Relaxed structures from a DFT study of interstitial Li in Al3Li (Pm-3m)

They can include metastable forms and reference structures, such as a clean host or a free molecule. Learned potentials proposed many of the starting structures, and made any amorphous part.

A periodic cell (Al81Li28), relaxed in r2SCAN:
109
Lattice="12.0029 0 0 0 12.0029 0 0 0 12.0029" pbc="T T T"
Li 0.021 0.019 0.019
Li 3.981 0.019 0.019
Li 0.022 3.977 0.021
Li 3.98 3.978 0.02
Li 2 2 1.997
Al 4.302 1.998 2
Al 8.002 2 2
Al 11.702 1.997 2
Al 6.048 4.043 2
Al 9.957 4.043 2
Al 2.002 4.302 2
Al 4.045 6.048 1.999
Al 8.002 6.017 2
Al 11.96 6.048 1.999
Al 2.001 8.001 2
Al 6.019 8.002 2
Al 9.986 8.002 2
Al 4.045 9.955 2
Al 8.002 9.984 2
Al 11.96 9.955 1.999
Al 2.001 11.702 2
Al 6.049 11.958 2
Al 9.955 11.958 1.999
Li 0.021 0.019 3.979
Li 3.981 0.019 3.979
Al 6.048 1.999 4.044
Al 9.956 1.999 4.044
Li 0.022 3.978 3.978
Li 3.98 3.978 3.978
Li 8.002 4.015 4.015
Al 2.001 6.048 4.044
Al 6.004 6.004 4.005
Al 10.001 6.004 4.005
Li 4.016 8.002 4.015
Li 8.002 8.001 4.008
Li 11.988 8.002 4.015
Al 2.001 9.955 4.044
Al 6.005 9.999 4.006
Al 10 9.999 4.006
Li 8.002 11.987 4.016
Al 2.001 1.998 4.3
Al 4.045 1.999 6.047
Al 8.002 2 6.018
Al 11.96 1.999 6.047
Al 2.001 4.043 6.046
Al 6.004 4.005 6.003
Al 10.001 4.005 6.003
Al 4.006 6.004 6.003
Al 8.002 6 6
Al 11.999 6.004 6.003
Al 2.001 8.002 6.018
Al 6.002 8.001 6.001
Al 10.003 8.001 6.001
Al 4.007 9.999 6.004
Al 8.002 10.001 6.001
Al 11.998 9.999 6.004
Al 2.001 11.958 6.048
Al 6.005 11.997 6.004
Al 9.999 11.997 6.004
Al 2.001 2 8.001
Al 6.019 2 8.001
Al 9.986 2 8.001
Li 4.016 4.015 8.001
Li 8.002 4.008 8.001
Li 11.989 4.015 8.001
Al 2.001 6.018 8.001
Al 6.002 6 8.001
Al 10.003 6 8.001
Li 4.009 8.001 8.001
Li 8.003 8 8.001
Li 11.996 8.001 8.001
Al 2.001 9.984 8.001
Al 6.003 10.001 8.001
Al 10.002 10.001 8.001
Li 4.017 11.987 8.001
Li 8.002 11.995 8.001
Li 11.988 11.987 8.001
Al 4.046 1.999 9.954
Al 8.002 2 9.984
Al 11.959 1.999 9.954
Al 2.001 4.043 9.955
Al 6.005 4.006 9.999
Al 10 4.006 9.999
Al 4.006 6.004 9.999
Al 8.003 6.001 10.002
Al 11.998 6.004 9.999
Al 2.001 8.002 9.984
Al 6.003 8.001 10.001
Al 10.002 8.001 10.002
Al 4.008 9.998 9.998
Al 8.002 10.001 10.001
Al 11.997 9.998 9.998
Al 2.001 11.957 9.954
Al 6.006 11.996 9.998
Al 9.999 11.997 9.998
Al 2.002 1.998 11.699
Al 6.049 1.999 11.958
Al 9.956 1.999 11.958
Li 8.002 4.015 11.987
Al 2.001 6.048 11.958
Al 6.005 6.004 11.997
Al 10 6.004 11.997
Li 4.017 8.002 11.987
Li 8.002 8.001 11.995
Li 11.988 8.002 11.987
Al 2.001 9.955 11.958
Al 6.006 9.998 11.996
Al 9.999 9.998 11.996
Li 8.002 11.987 11.987

A periodic cell (Al81Li28), relaxed in r2SCAN:
109
Lattice="12.0029 0 0 0 12.0029 0 0 0 12.0029" pbc="T T T"
Li 4.016 0 -0.001
Li 7.987 0 -0.001
Al 1.921 1.921 -0.001
Al 10.082 1.921 -0.001
Al 6.001 2 -0.001
Li 0 4.015 -0.001
Li 3.986 3.986 -0.001
Li 8.017 3.986 -0.001
Al 2.001 6.001 -0.001
Al 6.002 6.001 -0.001
Al 10.002 6.001 -0.001
Li 0 7.987 -0.001
Li 3.986 8.017 -0.001
Li 8.017 8.017 -0.001
Al 6.002 10.002 -0.001
Al 1.921 10.081 -0.001
Al 10.082 10.081 -0.001
Li 0 0 0.995
Al 6.001 0 2
Al 4.008 2.013 1.996
Al 7.995 2.013 1.996
Al 2.014 4.008 1.996
Al 6.001 4.003 1.99
Al 9.989 4.008 1.996
Al 0 6.001 2
Al 4.003 6.001 1.99
Al 8 6.001 1.99
Al 2.014 7.994 1.996
Al 6.002 7.999 1.99
Al 9.989 7.994 1.996
Al 4.008 9.989 1.996
Al 7.995 9.989 1.996
Al 2.158 0 2.116
Al 9.845 0 2.116
Al 0 2.158 2.116
Al 0 9.845 2.116
Li 0 0 3.957
Li 4.045 0 4.039
Li 7.957 0 4.039
Al 2.03 2.03 4.033
Al 6.001 2.011 3.993
Al 9.973 2.03 4.033
Li 0 4.045 4.039
Li 4.014 4.013 4.002
Li 7.989 4.013 4.002
Al 2.011 6.001 3.993
Al 6.001 6.001 3.99
Al 9.992 6.001 3.993
Li 0 7.957 4.039
Li 4.014 7.989 4.002
Li 7.989 7.989 4.002
Al 2.03 9.973 4.033
Al 6.002 9.992 3.993
Al 9.973 9.973 4.033
Al 2.005 0 6
Al 6.002 0 6
Al 9.998 0 6
Al 0 2.005 6
Al 4.014 2.009 6
Al 7.989 2.009 6
Al 2.009 4.014 6
Al 6.001 4.005 6
Al 9.994 4.014 6
Al 0 6.001 6
Al 4.006 6.001 6
Al 7.997 6.001 6
Al 2.009 7.989 6
Al 6.002 7.997 6
Al 9.994 7.989 6
Al 0 9.998 6
Al 4.014 9.993 6
Al 7.989 9.994 6
Li 0 -0.001 8.043
Li 4.045 0 7.962
Li 7.957 0 7.962
Al 2.03 2.03 7.967
Al 6.001 2.011 8.008
Al 9.973 2.03 7.967
Li 0 4.045 7.962
Li 4.014 4.013 7.999
Li 7.989 4.013 7.999
Al 2.011 6.001 8.008
Al 6.002 6.001 8.01
Al 9.992 6.001 8.008
Li 0 7.957 7.962
Li 4.014 7.989 7.999
Li 7.989 7.989 7.999
Al 2.03 9.973 7.967
Al 6.002 9.992 8.008
Al 9.973 9.973 7.967
Al 2.158 0 9.885
Al 9.845 0 9.885
Al 0 2.157 9.885
Al 0 9.845 9.885
Al 6.001 0 10.001
Al 4.008 2.013 10.005
Al 7.995 2.013 10.005
Al 2.014 4.008 10.005
Al 6.001 4.003 10.011
Al 9.989 4.008 10.005
Al 0 6.001 10.001
Al 4.003 6.001 10.011
Al 8 6.001 10.011
Al 2.014 7.994 10.005
Al 6.002 7.999 10.011
Al 9.989 7.994 10.005
Al 4.008 9.989 10.005
Al 7.995 9.989 10.005
Li 0 -0.001 11.006

A periodic cell (Al81Li28), relaxed in r2SCAN:
109
Lattice="12.0029 0 0 0 12.0029 0 0 0 12.0029" pbc="T T T"
Li 3.987 0.024 0
Al 1.829 1.865 0
Al 6.144 1.865 0
Al 9.988 1.981 0
Li 3.986 2.984 0
Li 8.003 3.982 0
Li 11.974 3.982 0
Li 3.988 4.978 0
Al 9.988 5.983 0
Al 1.83 6.099 0
Al 6.145 6.1 0
Li 3.987 7.94 0
Li 8.032 8.022 0
Li 11.945 8.022 0
Al 1.982 9.984 0
Al 5.992 9.984 0
Al 9.989 9.984 0
Li 8.032 11.945 0
Li 11.944 11.945 0
Al 2.066 3.982 1.921
Al 5.908 3.982 1.921
Al 7.995 1.985 2.014
Al 11.981 1.985 2.014
Al 9.988 3.982 2.001
Al 7.995 5.979 2.014
Al 11.982 5.979 2.013
Al 1.957 8.017 2.03
Al 6.017 8.017 2.03
Al 9.989 7.977 2.011
Al 3.987 9.984 2.004
Al 8.001 9.984 2.009
Al 11.976 9.984 2.009
Al 1.957 11.951 2.03
Al 6.017 11.951 2.03
Al 9.988 11.991 2.011
Al 3.987 1.865 2.158
Al 3.987 6.1 2.157
Al 1.973 1.985 4.008
Al 6.001 1.985 4.008
Al 9.988 1.991 4.003
Li 0.001 3.982 3.986
Li 3.987 3.982 4.016
Li 7.973 3.982 3.986
Al 1.973 5.979 4.008
Al 6.001 5.979 4.008
Al 9.988 5.974 4.003
Li 3.987 8.022 4.045
Li 8.001 7.985 4.013
Li 11.976 7.985 4.013
Al 1.978 9.984 4.014
Al 5.996 9.984 4.014
Al 9.989 9.984 4.006
Li 3.987 11.945 4.045
Li 8.001 11.982 4.013
Li 11.976 11.982 4.013
Al 3.987 1.981 6.001
Al 7.99 1.991 6.001
Al 11.987 1.991 6.001
Al 1.986 3.982 6.001
Al 5.988 3.982 6.001
Al 9.988 3.983 6.001
Al 3.987 5.983 6.001
Al 7.99 5.974 6.001
Al 11.987 5.974 6.001
Al 1.976 7.977 6.001
Al 5.998 7.977 6.001
Al 9.989 7.974 6.001
Al 3.987 9.984 6.001
Al 7.993 9.984 6.001
Al 11.984 9.984 6.001
Al 1.976 11.991 6.001
Al 5.998 11.991 6.001
Al 9.988 11.994 6.001
Al 1.973 1.985 7.994
Al 6.001 1.985 7.994
Al 9.988 1.991 7.999
Li 0.001 3.982 8.017
Li 3.987 3.982 7.987
Li 7.973 3.982 8.017
Al 1.973 5.979 7.994
Al 6.001 5.979 7.994
Al 9.988 5.974 7.999
Li 3.987 8.022 7.957
Li 8.001 7.985 7.989
Li 11.976 7.985 7.989
Al 1.978 9.984 7.989
Al 5.996 9.984 7.989
Al 9.989 9.984 7.997
Li 3.987 11.945 7.957
Li 8.001 11.982 7.989
Li 11.976 11.982 7.989
Al 3.987 1.865 9.845
Al 3.987 6.099 9.845
Al 7.995 1.985 9.989
Al 11.981 1.985 9.989
Al 9.988 3.982 10.002
Al 7.995 5.979 9.989
Al 11.982 5.979 9.989
Al 1.957 8.017 9.972
Al 6.017 8.017 9.972
Al 9.989 7.977 9.992
Al 3.987 9.984 9.998
Al 8.001 9.984 9.993
Al 11.976 9.984 9.993
Al 1.957 11.951 9.972
Al 6.017 11.951 9.972
Al 9.988 11.991 9.992
Al 2.066 3.982 10.082
Al 5.908 3.982 10.081
